Relaxed crystal structures

IrBrCl2 (C2/m), relaxed in r2SCAN+rVV10:
{"group": "C2/m", "cell": {"a": 6.059, "b": 10.79, "c": 6.012, "beta": 107.44}, "sites": [["Ir", "4g", 0, 0.1688, 0], ["Br", "4i", 0.2281, 0, 0.2421], ["Cl", "8j", 0.2443, 0.3227, 0.2268]]}

K2IrCl6 (Fm-3m), relaxed in r2SCAN+rVV10:
{"group": "Fm-3m", "cell": {"a": 9.602}, "sites": [["Ir", "4a", 0, 0, 0], ["K", "8c", 0.25, 0.25, 0.25], ["Cl", "24e", 0.2419, 0, 0]]}

In3BrCl2 (Cmcm), relaxed in r2SCAN+rVV10:
{"group": "Cmcm", "cell": {"a": 12.791, "b": 12.193, "c": 4.478}, "sites": [["In", "4c", 0, 0.3901, 0.25], ["In", "8g", 0.3233, 0.3949, 0.25], ["Br", "4c", 0, 0.1462, 0.25], ["Cl", "8g", 0.3381, 0.1645, 0.25]]}

In3BrCl2 (Cmcm), relaxed in rev-vdW-DF2:
{"group": "Cmcm", "cell": {"a": 13.041, "b": 12.251, "c": 4.532}, "sites": [["In", "4c", 0, 0.3893, 0.25], ["In", "8g", 0.3249, 0.3912, 0.25], ["Br", "4c", 0, 0.1435, 0.25], ["Cl", "8g", 0.3375, 0.1571, 0.25]]}

Y2BrCl2 (C2/m), relaxed in r2SCAN+rVV10:
{"group": "C2/m", "cell": {"a": 15.382, "b": 3.862, "c": 10.062, "beta": 117.68}, "sites": [["Y", "4i", 0.0881, 0, 0.9495], ["Y", "4i", 0.637, 0, 0.2936], ["Cl", "4i", 0.7251, 0, 0.114], ["Br", "4i", 0.4494, 0, 0.284], ["Cl", "4i", 0.1629, 0, 0.5127]]}

Sc2BrCl2 (C2/m), relaxed in r2SCAN+rVV10:
{"group": "C2/m", "cell": {"a": 15.577, "b": 3.565, "c": 9.693, "beta": 119.91}, "sites": [["Sc", "4i", 0.0772, 0, 0.9545], ["Sc", "4i", 0.6328, 0, 0.2903], ["Cl", "4i", 0.7113, 0, 0.1148], ["Br", "4i", 0.4543, 0, 0.2777], ["Cl", "4i", 0.1658, 0, 0.5087]]}

Bi4BrCl3 (Cm), relaxed in r2SCAN+rVV10:
{"group": "Cm", "cell": {"a": 13.053, "b": 4.181, "c": 9.965, "beta": 109.68}, "sites": [["Bi", "2a", 0.916, 0, 0], ["Bi", "2a", 0.5841, 0, 0.0147], ["Bi", "2a", 0.9769, 0, 0.3237], ["Bi", "2a", 0.5276, 0, 0.6926], ["Cl", "2a", 0.6244, 0, 0.377], ["Cl", "2a", 0.8794, 0, 0.6422], ["Br", "2a", 0.3134, 0, 0.2755], ["Cl", "2a", 0.1778, 0, 0.7413]]}

La2BrCl2 (C2/m), relaxed in r2SCAN+rVV10:
{"group": "C2/m", "cell": {"a": 15.575, "b": 4.169, "c": 10.787, "beta": 115.81}, "sites": [["La", "4i", 0.0945, 0, 0.9463], ["La", "4i", 0.6393, 0, 0.2958], ["Cl", "4i", 0.7296, 0, 0.1153], ["Cl", "4i", 0.4452, 0, 0.2573], ["Br", "4i", 0.1457, 0, 0.5146]]}

La2BrCl2 (C2/m), relaxed in r2SCAN+rVV10:
{"group": "C2/m", "cell": {"a": 16.26, "b": 4.163, "c": 11.024, "beta": 118.55}, "sites": [["La", "4i", 0.0895, 0, 0.9469], ["La", "4i", 0.6424, 0, 0.3004], ["Br", "4i", 0.7394, 0, 0.1293], ["Cl", "4i", 0.4557, 0, 0.2595], ["Cl", "4i", 0.1574, 0, 0.5021]]}

Zr2Br3Cl3 (P-62m), relaxed in r2SCAN+rVV10:
{"group": "P-62m", "cell": {"a": 6.585, "c": 6.156}, "sites": [["Zr", "2e", 0, 0, 0.2362], ["Cl", "3f", 0.3149, 0, 0], ["Br", "3g", 0.6705, 0, 0.5]]}

HfBrCl2 (Amm2), relaxed in r2SCAN+rVV10:
{"group": "Amm2", "cell": {"a": 6.017, "b": 11.014, "c": 6.61}, "sites": [["Hf", "4c", 0.2418, 0, 0], ["Br", "2a", 0, 0, 0.3351], ["Cl", "4d", 0, 0.161, 0.847], ["Br", "2b", 0.5, 0, 0.6695], ["Cl", "4e", 0.5, 0.1588, 0.1474]]}

Hf2Br3Cl3 (Pmmn), relaxed in r2SCAN+rVV10:
{"group": "Pmmn", "origin": 1, "cell": {"a": 6.046, "b": 11.307, "c": 6.585}, "sites": [["Hf", "4f", 0.2394, 0, 0.2402], ["Cl", "2a", 0, 0, 0.5517], ["Cl", "4e", 0, 0.1567, 0.0847], ["Br", "2b", 0, 0.5, 0.089], ["Br", "4e", 0, 0.3336, 0.5959]]}

Hf2Br3Cl3 (Cm), relaxed in r2SCAN+rVV10:
{"group": "Cm", "cell": {"a": 6.421, "b": 10.702, "c": 6.649, "beta": 107.35}, "sites": [["Hf", "4b", 0, 0.1405, 0], ["Cl", "2a", 0.2434, 0, 0.2616], ["Br", "2a", 0.7309, 0, 0.7187], ["Br", "4b", 0.2527, 0.328, 0.2466], ["Cl", "4b", 0.7502, 0.3249, 0.7862]]}

Hf2Br3Cl3 (Amm2), relaxed in r2SCAN+rVV10:
{"group": "Amm2", "cell": {"a": 6.041, "b": 11.329, "c": 6.582}, "sites": [["Hf", "4c", 0.241, 0, 0], ["Br", "2a", 0, 0, 0.3355], ["Cl", "4d", 0, 0.1544, 0.8378], ["Cl", "2b", 0.5, 0, 0.6952], ["Br", "4e", 0.5, 0.1677, 0.1591]]}

Hf2Br3Cl3 (Pmmn), relaxed in r2SCAN+rVV10:
{"group": "Pmmn", "origin": 1, "cell": {"a": 6.047, "b": 11.453, "c": 6.527}, "sites": [["Hf", "4f", 0.258, 0, 0.2399], ["Br", "2a", 0, 0, 0.5729], ["Cl", "4e", 0, 0.1507, 0.0834], ["Cl", "2b", 0, 0.5, 0.0735], ["Br", "4e", 0, 0.3313, 0.5971]]}
